Relaxed structures: P63/mmc Pr(0001) on P4/mbm Hf3Si2(110)

6 cells of Pr(0001) on 2 of Hf3Si2(110), with [11-20] along [001]; the film is strained by +2.0% and −2.2% in the plane and +0.1% along its normal. The learned potential PET-MAD placed the film on the substrate, for up to three pairs of terminations. DFT then relaxed up to 6 Å on each side of the interface, with the rest of the substrate held and the rest of the film rigid, and the same atoms of each slab alone.

The interface (Hf36Pr24Si24), relaxed in r2SCAN+rVV10:
84
Lattice="3.6444 0 0 0 19.7607 0 0 0 38.4" pbc="T T F"
Si 3.641 6.186 7.191
Si 3.643 8.633 7.19
Si 3.641 16.066 7.191
Si 3.643 18.514 7.19
Hf 1.818 0.688 7.345
Hf 1.82 4.252 7.341
Hf 1.818 10.568 7.345
Hf 1.82 14.132 7.341
Si 3.642 2.47 8.319
Si 3.642 12.35 8.319
Hf 1.821 7.409 8.85
Hf 1.821 17.289 8.85
Hf 3.642 0.009 9.673
Hf 3.641 4.93 9.672
Hf 3.642 9.89 9.673
Hf 3.641 14.811 9.672
Hf 1.821 2.471 10.403
Hf 1.821 12.352 10.403
Si 0.001 7.41 10.902
Si 0.001 17.291 10.902
Si 0 1.248 12.126
Si 0 3.692 12.126
Hf 1.822 5.699 12.126
Hf 1.822 9.122 12.126
Si 0 11.128 12.126
Si 0 13.573 12.126
Hf 1.822 15.579 12.126
Hf 1.822 19.002 12.126
Si 0 7.41 13.348
Si 0 17.291 13.348
Hf 1.822 2.47 13.838
Hf 1.822 12.35 13.838
Hf 0 0 14.596
Hf 0 4.94 14.596
Hf 0 9.88 14.596
Hf 0 14.82 14.596
Hf 1.823 7.412 15.35
Hf 1.821 17.292 15.349
Si 3.643 2.468 15.839
Si 0.001 12.349 15.839
Hf 1.818 0.756 17.074
Hf 1.82 4.184 17.066
Si 0 6.183 17.08
Si 0.004 8.643 17.087
Hf 1.826 10.637 17.075
Hf 1.824 14.065 17.065
Si 0 16.063 17.08
Si 3.64 18.522 17.086
Si 3.64 2.467 18.282
Si 0.005 12.349 18.282
Hf 1.825 7.409 18.753
Hf 1.82 17.289 18.754
Hf 3.64 4.914 19.54
Hf 0.004 14.796 19.54
Hf 3.635 0.023 19.567
Hf 0.009 9.905 19.57
Hf 1.814 2.484 20.223
Hf 1.831 12.371 20.222
Si 0.002 7.396 20.754
Si 3.642 17.276 20.757
Pr 1.794 5.499 22.312
Pr 1.856 9.192 22.339
Pr 1.852 15.369 22.313
Pr 1.789 19.083 22.336
Pr 3.58 2.413 22.991
Pr 0.062 12.278 22.987
Pr 0.596 7.469 25.466
Pr 2.998 17.349 25.472
Pr 1.114 0.805 25.739
Pr 2.472 10.69 25.741
Pr 2.716 4.199 25.762
Pr 0.86 14.088 25.767
Pr 2.708 2.096 28.682
Pr 0.885 5.389 28.682
Pr 2.708 8.683 28.682
Pr 0.885 11.976 28.682
Pr 2.708 15.27 28.682
Pr 0.885 18.563 28.682
Pr 0.873 3.219 31.458
Pr 2.695 6.513 31.458
Pr 0.873 9.806 31.458
Pr 2.695 13.099 31.458
Pr 0.873 16.393 31.458
Pr 2.695 19.686 31.458

The strained slab of P63/mmc Pr(0001) alone (Pr24), relaxed in r2SCAN+rVV10:
24
Lattice="3.6444 0 0 0 19.7607 0 0 0 22.4" pbc="T T F"
Pr 2.412 2.062 6.835
Pr 2.417 8.652 6.837
Pr 2.412 15.241 6.833
Pr 0.592 5.391 6.866
Pr 0.586 11.977 6.859
Pr 0.587 18.56 6.858
Pr 0.612 0.89 9.698
Pr 2.428 4.17 9.691
Pr 0.613 7.48 9.701
Pr 2.423 10.759 9.688
Pr 0.611 14.064 9.698
Pr 2.421 17.343 9.693
Pr 2.691 2.308 12.784
Pr 0.869 5.602 12.784
Pr 2.691 8.895 12.784
Pr 0.869 12.188 12.784
Pr 2.691 15.482 12.784
Pr 0.869 18.775 12.784
Pr 2.678 0.138 15.56
Pr 0.856 3.432 15.56
Pr 2.678 6.725 15.56
Pr 0.856 10.018 15.56
Pr 2.678 13.312 15.56
Pr 0.856 16.605 15.56

The interface (Hf36Pr24Si24), relaxed in r2SCAN+rVV10:
84
Lattice="3.6444 0 0 0 19.7607 0 0 0 38.4" pbc="T T F"
Hf 1.821 2.475 6.969
Hf 1.821 12.355 6.969
Hf 0 0.01 7.56
Hf 3.643 4.935 7.562
Hf 0 9.89 7.56
Hf 3.643 14.816 7.562
Hf 1.821 7.411 8.406
Hf 1.821 17.291 8.406
Si 3.644 2.471 8.854
Si 3.644 12.351 8.854
Hf 1.823 0.754 10.036
Hf 1.823 4.19 10.037
Si 0.001 6.179 10.032
Si 0.001 8.644 10.03
Hf 1.823 10.634 10.036
Hf 1.823 14.07 10.037
Si 0.001 16.059 10.032
Si 0.001 18.524 10.03
Si 0.001 2.47 11.268
Si 0.001 12.35 11.268
Hf 1.823 7.412 11.737
Hf 1.823 17.292 11.737
Hf 0 0 12.498
Hf 0 4.94 12.498
Hf 0 9.88 12.498
Hf 0 14.82 12.498
Hf 1.822 2.47 13.256
Hf 1.822 12.35 13.256
Si 0 7.41 13.746
Si 0 17.291 13.746
Si 0 1.248 14.968
Si 0 3.692 14.968
Hf 1.822 5.699 14.968
Hf 1.822 9.122 14.968
Si 0 11.128 14.968
Si 0 13.573 14.968
Hf 1.822 15.579 14.968
Hf 1.822 19.002 14.968
Si 0.003 7.401 16.197
Si 3.643 17.282 16.197
Hf 1.828 2.475 16.681
Hf 1.818 12.354 16.679
Hf 3.643 9.866 17.421
Hf 0.004 19.747 17.42
Hf 0.01 4.947 17.463
Hf 3.637 14.827 17.461
Hf 1.83 7.368 18.22
Hf 1.817 17.248 18.217
Si 0.013 2.474 18.661
Si 3.634 12.354 18.659
Hf 1.837 0.722 19.814
Si 0.004 8.6 19.835
Hf 1.811 10.603 19.813
Si 3.644 18.479 19.832
Hf 1.845 4.177 19.882
Hf 1.804 14.057 19.881
Si 0.022 6.204 20.037
Si 3.628 16.084 20.034
Si 0.041 2.473 21.036
Si 3.608 12.354 21.032
Pr 1.855 7.72 22.082
Pr 1.799 17.602 22.076
Pr 0.084 4.714 22.987
Pr 3.589 14.597 22.977
Pr 1.926 1.429 23.083
Pr 1.723 11.314 23.078
Pr 1.061 6.563 25.786
Pr 2.636 16.462 25.774
Pr 2.997 9.722 25.896
Pr 0.694 19.588 25.901
Pr 2.593 3.172 25.988
Pr 1.143 13.08 25.992
Pr 2.833 1.147 28.896
Pr 1.01 4.441 28.896
Pr 2.833 7.734 28.896
Pr 1.01 11.028 28.896
Pr 2.833 14.321 28.896
Pr 1.01 17.615 28.896
Pr 0.998 2.271 31.672
Pr 2.82 5.564 31.672
Pr 0.998 8.857 31.672
Pr 2.82 12.151 31.672
Pr 0.998 15.444 31.672
Pr 2.82 18.738 31.672

The interface (Hf36Pr24Si24), relaxed in r2SCAN+rVV10:
84
Lattice="3.6444 0 0 0 19.7607 0 0 0 38.4" pbc="T T F"
Si 0 2.47 6.699
Si 0 12.35 6.699
Hf 1.821 0.759 7.796
Hf 1.82 4.182 7.795
Si 3.643 6.208 7.845
Si 0 8.614 7.842
Hf 1.821 10.639 7.796
Hf 1.82 14.062 7.795
Si 3.643 16.088 7.845
Si 0 18.495 7.842
Si 3.643 2.47 9.053
Si 3.643 12.351 9.053
Hf 1.822 7.413 9.499
Hf 1.822 17.293 9.499
Hf 3.643 0.004 10.286
Hf 3.642 4.935 10.284
Hf 3.643 9.884 10.286
Hf 3.642 14.816 10.284
Hf 1.821 2.472 11.03
Hf 1.821 12.353 11.03
Si 0.001 7.411 11.527
Si 0.001 17.291 11.527
Si 0 1.248 12.739
Si 0 3.692 12.739
Hf 1.822 5.699 12.739
Hf 1.822 9.122 12.739
Si 0 11.128 12.739
Si 0 13.573 12.739
Hf 1.822 15.579 12.739
Hf 1.822 19.002 12.739
Si 0 7.41 13.961
Si 0 17.291 13.961
Hf 1.822 2.47 14.451
Hf 1.822 12.35 14.451
Hf 0 0 15.209
Hf 0 4.94 15.209
Hf 0 9.88 15.209
Hf 0 14.82 15.209
Hf 1.822 7.412 16.001
Hf 1.822 17.289 15.952
Si 0 2.468 16.446
Si 0 12.352 16.45
Hf 1.823 0.738 17.661
Hf 1.822 4.173 17.688
Si 3.644 6.179 17.747
Hf 1.824 10.647 17.692
Hf 1.823 14.078 17.669
Si 0 16.067 17.653
Si 3.644 18.512 17.655
Si 0.001 8.644 17.755
Si 0.001 2.427 18.87
Si 0.004 12.387 18.879
Hf 1.821 17.286 19.272
Hf 1.822 7.405 19.442
Hf 3.643 4.905 20.22
Hf 0.004 9.924 20.242
Hf 3.643 14.937 20.16
Hf 3.642 19.636 20.185
Hf 1.824 2.331 20.764
Hf 1.829 12.498 20.781
Pr 3.638 7.423 22.6
Pr 1.803 17.464 22.598
Pr 1.758 4.398 23.155
Pr 1.805 10.472 23.198
Pr 3.601 1.072 23.313
Pr 0.002 13.966 23.258
Pr 0.022 16.286 25.863
Pr 1.919 6.487 25.971
Pr 0.077 3.165 26.144
Pr 1.821 12.972 26.138
Pr 1.868 19.537 26.111
Pr 3.639 9.69 26.2
Pr 1.682 1.848 29.135
Pr 3.504 5.141 29.135
Pr 1.682 8.435 29.135
Pr 3.504 11.728 29.135
Pr 1.682 15.022 29.135
Pr 3.504 18.315 29.135
Pr 3.492 2.971 31.911
Pr 1.669 6.265 31.911
Pr 3.492 9.558 31.911
Pr 1.669 12.852 31.911
Pr 3.492 16.145 31.911
Pr 1.669 19.439 31.911
